Relaxed surfaces of CaLaAlO4 (I4mm)

Miller indices refer to the conventional cell with roughly a = 3.7 Å, c = 12.4 Å. A slab's termination, or an adsorbate's site, needn't be the most stable one. Unless it was free, the lattice is the bulk crystal's, which may come from another functional.

A (100) slab (4 Al, 4 Ca, 4 La and 16 O atoms), relaxed in r2SCAN with the first 14 atoms held:
28
Lattice="3.7012 0 0 0 12.3463 0 0 0 21.1919" pbc="T T F"
Al 1.851 1.595 9.671
O 0 1.746 9.671
O 1.851 3.84 9.671
Ca 1.851 6.182 9.671
O 0 7.919 9.671
La 1.851 9.693 9.671
O 1.851 12.065 9.671
Ca 0 0.009 11.521
O 1.851 1.746 11.521
La 0 3.52 11.521
O 0 5.892 11.521
Al 0 7.769 11.521
O 1.851 7.919 11.521
O 0 10.013 11.521
O 1.851 1.833 7.744
O 1.851 7.842 7.702
Al 0 7.676 7.904
La 0 3.538 7.972
O 0 5.793 8.046
Ca 0 12.262 8.071
O 0 10.119 8.182
O 1.851 3.946 13.01
Ca 1.851 6.089 13.121
O 1.851 11.966 13.146
La 1.851 9.711 13.22
Al 1.851 1.503 13.287
O 0 8.007 13.448
O 0 1.669 13.489

A (100) slab (4 Al, 4 Ca, 4 La and 16 O atoms), relaxed in r2SCAN with the first 14 atoms held:
28
Lattice="3.7012 0 0 0 12.3463 0 0 0 21.1919" pbc="T T F"
O 1.851 1.833 6.494
O 1.851 7.842 6.452
La 0 3.538 6.722
Al 0 7.676 6.654
O 0 5.793 6.796
Ca 0 12.262 6.821
O 0 10.119 6.932
Al 1.851 1.595 8.421
O 0 1.746 8.421
O 1.851 3.84 8.421
Ca 1.851 6.182 8.421
O 0 7.919 8.421
La 1.851 9.693 8.421
O 1.851 12.065 8.421
O 1.851 1.659 10.289
Al 0 7.85 10.309
O 1.851 7.953 10.346
Ca 0 12.296 10.324
O 0 5.993 10.41
O 0 9.92 10.412
La 0 3.517 10.506
O 1.851 3.981 11.859
Ca 1.851 6.166 11.928
O 1.851 11.909 11.952
Al 1.851 1.377 12.062
La 1.851 9.646 12.099
O 0 1.614 12.285
O 0 8.02 12.335

A (100) slab with F added as an adsorbate (8 Al, 8 Ca, 1 F, 8 La and 32 O atoms, net moment 1 μB), relaxed in r2SCAN with the first 28 atoms held:
57
Lattice="7.4025 0 0 0 12.3463 0 0 0 21.1919" pbc="T T F"
O 1.851 1.833 6.494
O 5.552 1.833 6.494
O 1.851 7.842 6.452
O 5.552 7.842 6.452
La 0 3.538 6.722
La 3.701 3.538 6.722
Al 0 7.676 6.654
Al 3.701 7.676 6.654
O 0 5.793 6.796
O 3.701 5.793 6.796
Ca 0 12.262 6.821
Ca 3.701 12.262 6.821
O 0 10.119 6.932
O 3.701 10.119 6.932
Al 1.851 1.595 8.421
Al 5.552 1.595 8.421
O 0 1.746 8.421
O 3.701 1.746 8.421
O 1.851 3.84 8.421
O 5.552 3.84 8.421
Ca 1.851 6.182 8.421
Ca 5.552 6.182 8.421
O 0 7.919 8.421
O 3.701 7.919 8.421
La 1.851 9.693 8.421
La 5.552 9.693 8.421
O 1.851 12.065 8.421
O 5.552 12.065 8.421
O 1.862 1.72 10.267
O 5.545 1.698 10.255
O 7.364 5.896 10.296
Al 7.39 7.785 10.323
O 1.845 7.931 10.33
Al 3.713 7.888 10.349
O 5.556 7.928 10.333
Ca 3.728 12.267 10.343
La 0.029 3.5 10.441
La 3.684 3.523 10.429
O 3.739 5.959 10.402
O 3.727 9.917 10.387
Ca 7.359 12.308 10.373
O 7.369 9.947 10.473
O 1.868 4 11.835
Ca 5.571 6.133 11.929
Ca 1.868 6.213 11.95
O 1.909 11.938 11.852
Al 1.835 1.373 12.04
O 5.543 3.648 11.994
O 5.459 12.108 11.999
Al 5.566 1.65 12.074
O 0.051 1.648 12.249
O 7.386 7.775 12.225
La 1.765 9.667 12.193
La 5.613 9.688 12.197
O 3.64 1.689 12.32
O 3.712 7.976 12.319
F 7.393 10.187 13.668

A (100) slab with F added as an adsorbate (8 Al, 8 Ca, 1 F, 8 La and 32 O atoms, net moment 1 μB), relaxed in r2SCAN with the first 28 atoms held:
57
Lattice="7.4025 0 0 0 12.3463 0 0 0 21.1919" pbc="T T F"
O 1.851 1.833 6.494
O 5.552 1.833 6.494
O 1.851 7.842 6.452
O 5.552 7.842 6.452
La 0 3.538 6.722
La 3.701 3.538 6.722
Al 0 7.676 6.654
Al 3.701 7.676 6.654
O 0 5.793 6.796
O 3.701 5.793 6.796
Ca 0 12.262 6.821
Ca 3.701 12.262 6.821
O 0 10.119 6.932
O 3.701 10.119 6.932
Al 1.851 1.595 8.421
Al 5.552 1.595 8.421
O 0 1.746 8.421
O 3.701 1.746 8.421
O 1.851 3.84 8.421
O 5.552 3.84 8.421
Ca 1.851 6.182 8.421
Ca 5.552 6.182 8.421
O 0 7.919 8.421
O 3.701 7.919 8.421
La 1.851 9.693 8.421
La 5.552 9.693 8.421
O 1.851 12.065 8.421
O 5.552 12.065 8.421
O 1.869 1.694 10.247
O 5.533 1.694 10.247
Al -0.001 7.825 10.341
Ca 3.701 12.33 10.341
Ca 0 0.001 10.366
La 3.701 3.529 10.38
O 0.001 5.931 10.45
Al 3.701 7.763 10.375
O 1.851 7.918 10.359
O 5.551 7.917 10.357
O 0 10.027 10.367
O 3.701 9.989 10.412
La 7.401 3.485 10.455
O 3.7 5.909 10.453
O 1.928 3.602 11.968
O 5.476 3.605 11.965
O 1.92 12.075 12.002
O 5.479 12.077 12.005
Al 1.815 1.621 12.065
Al 5.587 1.622 12.065
Ca 1.711 6.046 12.148
Ca 5.691 6.047 12.148
La 1.864 9.71 12.064
La 5.538 9.708 12.066
O 0 1.674 12.215
O 3.702 8.06 12.32
O 7.401 8.194 12.255
O 3.702 1.659 12.375
F 0 5.608 13.404

A (100) slab with F added as an adsorbate (8 Al, 8 Ca, 1 F, 8 La and 32 O atoms, net moment 1 μB), relaxed in r2SCAN with the first 28 atoms held:
57
Lattice="7.4025 0 0 0 12.3463 0 0 0 21.1919" pbc="T T F"
O 1.851 1.833 6.494
O 5.552 1.833 6.494
O 1.851 7.842 6.452
O 5.552 7.842 6.452
La 0 3.538 6.722
La 3.701 3.538 6.722
Al 0 7.676 6.654
Al 3.701 7.676 6.654
O 0 5.793 6.796
O 3.701 5.793 6.796
Ca 0 12.262 6.821
Ca 3.701 12.262 6.821
O 0 10.119 6.932
O 3.701 10.119 6.932
Al 1.851 1.595 8.421
Al 5.552 1.595 8.421
O 0 1.746 8.421
O 3.701 1.746 8.421
O 1.851 3.84 8.421
O 5.552 3.84 8.421
Ca 1.851 6.182 8.421
Ca 5.552 6.182 8.421
O 0 7.919 8.421
O 3.701 7.919 8.421
La 1.851 9.693 8.421
La 5.552 9.693 8.421
O 1.851 12.065 8.421
O 5.552 12.065 8.421
O 1.851 1.669 10.348
O 5.551 1.674 10.252
Al 0.001 7.859 10.306
Al 3.7 7.859 10.306
O 1.851 7.959 10.333
O 5.552 7.957 10.331
Ca 0.047 12.277 10.321
Ca 3.654 12.277 10.321
O 0 6.006 10.387
O 3.701 6.006 10.387
O 0.002 9.898 10.383
O 3.7 9.898 10.383
La 0.017 3.52 10.535
La 3.685 3.521 10.535
O 5.552 4.041 11.829
O 1.851 4.071 11.841
O 1.851 11.843 11.85
Ca 1.851 6.22 11.942
Ca 5.552 6.201 11.927
O 5.552 11.848 11.869
Al 5.553 1.293 12.003
La 1.851 9.639 12.118
La 5.552 9.629 12.104
O 3.777 1.579 12.158
O 7.327 1.578 12.158
Al 1.85 1.284 12.285
O 3.703 8.013 12.322
O 7.4 8.014 12.322
F 1.853 1.399 13.975

A (100) slab with F added as an adsorbate (8 Al, 8 Ca, 1 F, 8 La and 32 O atoms, net moment 1 μB), relaxed in r2SCAN with the first 28 atoms held:
57
Lattice="7.4025 0 0 0 12.3463 0 0 0 21.1919" pbc="T T F"
O 1.851 1.833 6.494
O 5.552 1.833 6.494
O 1.851 7.842 6.452
O 5.552 7.842 6.452
La 0 3.538 6.722
La 3.701 3.538 6.722
Al 0 7.676 6.654
Al 3.701 7.676 6.654
O 0 5.793 6.796
O 3.701 5.793 6.796
Ca 0 12.262 6.821
Ca 3.701 12.262 6.821
O 0 10.119 6.932
O 3.701 10.119 6.932
Al 1.851 1.595 8.421
Al 5.552 1.595 8.421
O 0 1.746 8.421
O 3.701 1.746 8.421
O 1.851 3.84 8.421
O 5.552 3.84 8.421
Ca 1.851 6.182 8.421
Ca 5.552 6.182 8.421
O 0 7.919 8.421
O 3.701 7.919 8.421
La 1.851 9.693 8.421
La 5.552 9.693 8.421
O 1.851 12.065 8.421
O 5.552 12.065 8.421
O 5.551 7.947 10.244
O 5.553 1.697 10.262
O 1.852 1.754 10.296
O 3.812 5.903 10.285
O 7.29 5.904 10.285
Al 3.717 7.771 10.305
Al 7.386 7.771 10.305
La 0.007 3.527 10.436
La 3.697 3.526 10.434
O 1.85 7.876 10.39
O 3.723 9.95 10.445
O 7.38 9.95 10.446
Ca 3.758 12.302 10.371
Ca 7.346 12.303 10.373
O 1.848 4.34 11.887
Ca 5.552 6.117 11.908
O 1.853 11.903 11.905
O 5.553 3.686 11.956
O 5.551 12.074 11.994
Al 1.852 1.314 12.054
Al 5.552 1.638 12.079
La 5.551 9.647 12.058
O 3.84 7.878 12.202
O 7.261 7.878 12.202
La 1.85 9.644 12.153
O 0.092 1.721 12.279
O 3.61 1.724 12.28
Ca 1.848 6.549 12.441
F 1.849 8.28 14.029

A (100) slab (8 Al, 8 Ca, 8 La and 32 O atoms), relaxed in r2SCAN with the first 28 atoms held:
56
Lattice="7.4025 0 0 0 12.3463 0 0 0 21.1919" pbc="T T F"
O 1.851 1.833 6.494
O 5.552 1.833 6.494
O 1.851 7.842 6.452
O 5.552 7.842 6.452
La 0 3.538 6.722
La 3.701 3.538 6.722
Al 0 7.676 6.654
Al 3.701 7.676 6.654
O 0 5.793 6.796
O 3.701 5.793 6.796
Ca 0 12.262 6.821
Ca 3.701 12.262 6.821
O 0 10.119 6.932
O 3.701 10.119 6.932
Al 1.851 1.595 8.421
Al 5.552 1.595 8.421
O 0 1.746 8.421
O 3.701 1.746 8.421
O 1.851 3.84 8.421
O 5.552 3.84 8.421
Ca 1.851 6.182 8.421
Ca 5.552 6.182 8.421
O 0 7.919 8.421
O 3.701 7.919 8.421
La 1.851 9.693 8.421
La 5.552 9.693 8.421
O 1.851 12.065 8.421
O 5.552 12.065 8.421
O 1.851 1.658 10.289
O 5.552 1.659 10.289
Al 0 7.847 10.308
Al 3.701 7.847 10.308
O 1.85 7.951 10.344
O 5.552 7.951 10.345
Ca 0.001 12.296 10.324
Ca 3.701 12.296 10.324
O 0 5.991 10.409
O 3.701 5.991 10.409
O -0.001 9.921 10.411
O 3.701 9.921 10.412
La 0 3.514 10.506
La 3.702 3.514 10.506
O 1.851 3.978 11.86
O 5.553 3.979 11.86
Ca 1.851 6.163 11.927
Ca 5.552 6.164 11.928
O 1.851 11.909 11.955
O 5.552 11.909 11.954
Al 1.851 1.378 12.064
Al 5.552 1.377 12.063
La 1.85 9.646 12.099
La 5.551 9.647 12.099
O 0 1.614 12.283
O 3.702 1.614 12.284
O 0 8.019 12.335
O 3.701 8.018 12.334

A (100) slab with F added as an adsorbate (8 Al, 8 Ca, 1 F, 8 La and 32 O atoms, net moment 1 μB), relaxed in HSE06+D4 with the first 28 atoms held:
57
Lattice="7.4025 0 0 0 12.3463 0 0 0 21.1919" pbc="T T F"
O 1.851 1.833 6.494
O 5.552 1.833 6.494
O 1.851 7.842 6.452
O 5.552 7.842 6.452
La 0 3.538 6.722
La 3.701 3.538 6.722
Al 0 7.676 6.654
Al 3.701 7.676 6.654
O 0 5.793 6.796
O 3.701 5.793 6.796
Ca 0 12.262 6.821
Ca 3.701 12.262 6.821
O 0 10.119 6.932
O 3.701 10.119 6.932
Al 1.851 1.595 8.421
Al 5.552 1.595 8.421
O 0 1.746 8.421
O 3.701 1.746 8.421
O 1.851 3.84 8.421
O 5.552 3.84 8.421
Ca 1.851 6.182 8.421
Ca 5.552 6.182 8.421
O 0 7.919 8.421
O 3.701 7.919 8.421
La 1.851 9.693 8.421
La 5.552 9.693 8.421
O 1.851 12.065 8.421
O 5.552 12.065 8.421
O 1.845 1.718 10.245
O 5.548 1.646 10.26
O 3.746 5.895 10.27
Al 3.72 7.756 10.286
O 5.551 7.918 10.307
Al 7.393 7.868 10.316
O 1.864 7.955 10.324
Ca 3.695 12.343 10.285
Ca 7.385 12.296 10.298
La 0.047 3.518 10.419
La 3.645 3.503 10.416
O 7.37 5.961 10.38
O 7.341 9.936 10.399
O 3.78 9.989 10.471
O 1.84 4.048 11.746
O 1.809 11.911 11.776
Ca 5.539 6.076 11.87
Ca 1.837 6.208 11.912
Al 1.853 1.336 12.003
O 5.55 3.68 11.95
Al 5.541 1.777 12.065
La 1.957 9.683 12.13
O 0.053 1.644 12.231
O 3.645 1.621 12.201
O 3.757 7.778 12.188
La 5.501 9.539 12.163
O 7.373 7.968 12.293
O 5.733 12.244 12.276
F 3.742 10.195 13.591

A (100) slab (8 Al, 8 Ca, 8 La and 32 O atoms), relaxed in HSE06+D4 with the first 28 atoms held:
56
Lattice="7.4025 0 0 0 12.3463 0 0 0 21.1919" pbc="T T F"
O 1.851 1.833 6.494
O 5.552 1.833 6.494
O 1.851 7.842 6.452
O 5.552 7.842 6.452
La 0 3.538 6.722
La 3.701 3.538 6.722
Al 0 7.676 6.654
Al 3.701 7.676 6.654
O 0 5.793 6.796
O 3.701 5.793 6.796
Ca 0 12.262 6.821
Ca 3.701 12.262 6.821
O 0 10.119 6.932
O 3.701 10.119 6.932
Al 1.851 1.595 8.421
Al 5.552 1.595 8.421
O 0 1.746 8.421
O 3.701 1.746 8.421
O 1.851 3.84 8.421
O 5.552 3.84 8.421
Ca 1.851 6.182 8.421
Ca 5.552 6.182 8.421
O 0 7.919 8.421
O 3.701 7.919 8.421
La 1.851 9.693 8.421
La 5.552 9.693 8.421
O 1.851 12.065 8.421
O 5.552 12.065 8.421
O 1.851 1.666 10.273
O 5.552 1.666 10.273
Al 0 7.847 10.286
Al 3.701 7.847 10.286
O 1.851 7.96 10.323
O 5.552 7.96 10.323
Ca 0 12.294 10.294
Ca 3.701 12.294 10.294
O 0 5.996 10.394
O 3.701 5.996 10.394
O 0 9.925 10.377
O 3.701 9.925 10.377
La 0 3.513 10.495
La 3.701 3.513 10.495
O 1.851 4 11.813
O 5.552 4 11.813
Ca 1.851 6.166 11.887
Ca 5.552 6.166 11.887
O 1.851 11.896 11.911
O 5.552 11.896 11.911
Al 1.851 1.352 12.028
Al 5.552 1.352 12.028
La 1.851 9.643 12.048
La 5.552 9.643 12.048
O 0 1.603 12.254
O 3.701 1.603 12.254
O 0 8.045 12.302
O 3.701 8.045 12.302
